Relaxed crystal structures

MgVO3 (R-3), relaxed in HSE06:
{"group": "R-3", "cell": {"a": 4.996, "c": 13.81}, "sites": [["Mg", "6c", 0, 0, 0.3564], ["V", "6c", 0, 0, 0.1494], ["O", "18f", 0.3178, 0.0246, 0.2454]]}
